Relaxed surfaces of NiC2K2 (P-3m1)

Miller indices refer to the conventional cell with roughly a = 5.0 Å, c = 4.9 Å. A slab's termination, or an adsorbate's site, needn't be the most stable one. Unless it was free, the lattice is the bulk crystal's, which may come from another functional.

A (10-10) slab (4 C, 4 K and 2 Ni atoms), relaxed in r2SCAN+rVV10:
10
Lattice="4.8803 0 0 0 5.0832 0 0 0 22.897" pbc="T T F"
K 3.289 0 7.846
Ni 0.301 2.542 9.18
C 2.102 2.542 9.208
C 3.385 2.542 9.214
K 1.33 0 10.773
K 3.55 2.542 12.124
C 1.495 0 13.683
C 2.778 0 13.689
Ni 4.579 0 13.717
K 1.591 2.542 15.051

A (10-10) slab with H added as an adsorbate (8 C, 1 H, 8 K and 4 Ni atoms), relaxed in r2SCAN+rVV10 with the first 10 atoms held:
21
Lattice="4.8803 5.0832 0 -4.8803 5.0832 0 0 0 22.897" pbc="T T F"
K -1.591 5.083 6.596
K 3.289 5.083 6.596
Ni 0.301 2.542 7.93
Ni 0.301 7.625 7.93
C -1.495 2.542 7.964
C 2.102 2.542 7.958
C -1.495 7.625 7.964
C 2.102 7.625 7.958
K -3.55 5.083 9.523
K 1.33 5.083 9.523
K -1.367 2.561 10.86
K -1.367 7.607 10.857
C -2.084 5.085 12.436
C -3.37 5.084 12.453
Ni -0.282 5.086 12.478
C 1.483 5.086 12.5
C 2.791 5.085 12.451
Ni 4.598 5.084 12.54
H 3.432 5.093 13.573
K 1.548 2.504 13.889
K 1.549 7.666 13.896

A (10-10) slab with H added as an adsorbate (8 C, 1 H, 8 K and 4 Ni atoms, net moment 0.6 μB), relaxed in r2SCAN+rVV10 with the first 10 atoms held:
21
Lattice="4.8803 5.0832 0 -4.8803 5.0832 0 0 0 22.897" pbc="T T F"
K -1.591 5.083 6.596
K 3.289 5.083 6.596
Ni 0.301 2.542 7.93
Ni 0.301 7.625 7.93
C -1.495 2.542 7.964
C 2.102 2.542 7.958
C -1.495 7.625 7.964
C 2.102 7.625 7.958
K -3.55 5.083 9.523
K 1.33 5.083 9.523
K -1.368 2.542 11.027
K -1.369 7.624 10.969
C -3.212 5.081 12.37
C -1.938 5.113 12.358
Ni -0.132 5.111 12.396
C 1.669 5.084 12.371
C 2.943 5.053 12.358
Ni 4.748 5.054 12.393
K 1.6 2.54 14.179
K 1.969 7.625 14.236
H -0.639 2.567 15.131

A (10-10) slab (8 C, 8 K and 4 Ni atoms), relaxed in r2SCAN+rVV10 with the first 10 atoms held:
20
Lattice="4.8803 5.0832 0 -4.8803 5.0832 0 0 0 22.897" pbc="T T F"
K -1.591 5.083 6.596
K 3.289 5.083 6.596
Ni 0.301 2.542 7.93
Ni 0.301 7.625 7.93
C -1.495 2.542 7.964
C 2.102 2.542 7.958
C -1.495 7.625 7.964
C 2.102 7.625 7.958
K -3.55 5.083 9.523
K 1.33 5.083 9.523
K -1.326 2.542 10.874
K -1.325 7.625 10.875
C -3.382 5.082 12.427
C -2.102 5.083 12.433
C 1.498 5.084 12.428
C 2.778 5.084 12.433
Ni -0.299 5.084 12.465
Ni 4.581 5.083 12.465
K 1.587 2.541 13.793
K 1.59 7.625 13.795

A (10-10) slab (8 C, 8 K and 4 Ni atoms), relaxed in HSE06+D4 with the first 10 atoms held:
20
Lattice="4.8803 5.0832 0 -4.8803 5.0832 0 0 0 22.897" pbc="T T F"
K -1.591 5.083 6.596
K 3.289 5.083 6.596
Ni 0.301 2.542 7.93
Ni 0.301 7.625 7.93
C -1.495 2.542 7.964
C 2.102 2.542 7.958
C -1.495 7.625 7.964
C 2.102 7.625 7.958
K -3.55 5.083 9.523
K 1.33 5.083 9.523
K -1.281 2.542 10.884
K -1.281 7.625 10.884
C -3.294 5.083 12.441
C -2.03 5.083 12.448
C 1.587 5.083 12.441
C 2.851 5.083 12.448
Ni -0.22 5.083 12.484
Ni 4.661 5.083 12.484
K 1.583 2.542 13.81
K 1.583 7.625 13.81
